Relaxed crystal structures

Sr3Cu11 (Immm), relaxed in r2SCAN+rVV10:
{"group": "Immm", "cell": {"a": 4.104, "b": 9.887, "c": 12.208}, "sites": [["Sr", "2a", 0, 0, 0], ["Sr", "4i", 0, 0, 0.3057], ["Cu", "2d", 0.5, 0, 0.5], ["Cu", "4h", 0, 0.2182, 0.5], ["Cu", "8l", 0, 0.2828, 0.1042], ["Cu", "8l", 0, 0.2955, 0.3049]]}

Th3Cu11 (Immm), relaxed in r2SCAN+rVV10:
{"group": "Immm", "cell": {"a": 4.191, "b": 8.773, "c": 12.249}, "sites": [["Th", "2a", 0, 0, 0], ["Th", "4i", 0, 0, 0.3078], ["Cu", "2d", 0.5, 0, 0.5], ["Cu", "4h", 0, 0.2116, 0.5], ["Cu", "8l", 0, 0.2791, 0.1185], ["Cu", "8l", 0, 0.3547, 0.3264]]}

Li11Sr3 (Immm), relaxed in r2SCAN+rVV10:
{"group": "Immm", "cell": {"a": 5.073, "b": 10.853, "c": 14.786}, "sites": [["Li", "2a", 0, 0, 0], ["Li", "4h", 0, 0.2904, 0.5], ["Li", "8l", 0, 0.1489, 0.3242], ["Li", "8l", 0, 0.2204, 0.1239], ["Sr", "2d", 0.5, 0, 0.5], ["Sr", "4j", 0.5, 0, 0.1935]]}

Y3Cu11 (Immm), relaxed in r2SCAN+rVV10:
{"group": "Immm", "cell": {"a": 4.103, "b": 8.645, "c": 12.037}, "sites": [["Y", "2a", 0, 0, 0], ["Y", "4i", 0, 0, 0.3066], ["Cu", "2d", 0.5, 0, 0.5], ["Cu", "4h", 0, 0.2087, 0.5], ["Cu", "8l", 0, 0.2798, 0.1203], ["Cu", "8l", 0, 0.3542, 0.3242]]}

Ac3Au11 (Immm), relaxed in r2SCAN+rVV10:
{"group": "Immm", "cell": {"a": 4.619, "b": 9.866, "c": 13.856}, "sites": [["Ac", "2a", 0, 0, 0], ["Ac", "4i", 0, 0, 0.3088], ["Au", "2d", 0.5, 0, 0.5], ["Au", "4h", 0, 0.2088, 0.5], ["Au", "8l", 0, 0.2814, 0.127], ["Au", "8l", 0, 0.3624, 0.3287]]}

Ca3Cu11 (Immm), relaxed in r2SCAN+rVV10:
{"group": "Immm", "cell": {"a": 4.057, "b": 9.201, "c": 12.087}, "sites": [["Ca", "2a", 0, 0, 0], ["Ca", "4i", 0, 0, 0.3061], ["Cu", "2d", 0.5, 0, 0.5], ["Cu", "4h", 0, 0.2101, 0.5], ["Cu", "8l", 0, 0.2783, 0.1078], ["Cu", "8l", 0, 0.312, 0.3074]]}

La3Cu11 (Immm), relaxed in r2SCAN+rVV10:
{"group": "Immm", "cell": {"a": 4.198, "b": 8.975, "c": 12.311}, "sites": [["La", "2a", 0, 0, 0], ["La", "4i", 0, 0, 0.3064], ["Cu", "2d", 0.5, 0, 0.5], ["Cu", "4h", 0, 0.2139, 0.5], ["Cu", "8l", 0, 0.2801, 0.1141], ["Cu", "8l", 0, 0.3448, 0.3213]]}

Ba3Cu11 (Immm), relaxed in r2SCAN+rVV10:
{"group": "Immm", "cell": {"a": 4.157, "b": 10.359, "c": 12.313}, "sites": [["Ba", "2a", 0, 0, 0], ["Ba", "4i", 0, 0, 0.302], ["Cu", "2d", 0.5, 0, 0.5], ["Cu", "4h", 0, 0.2226, 0.5], ["Cu", "8l", 0, 0.2856, 0.1022], ["Cu", "8l", 0, 0.2871, 0.304]]}
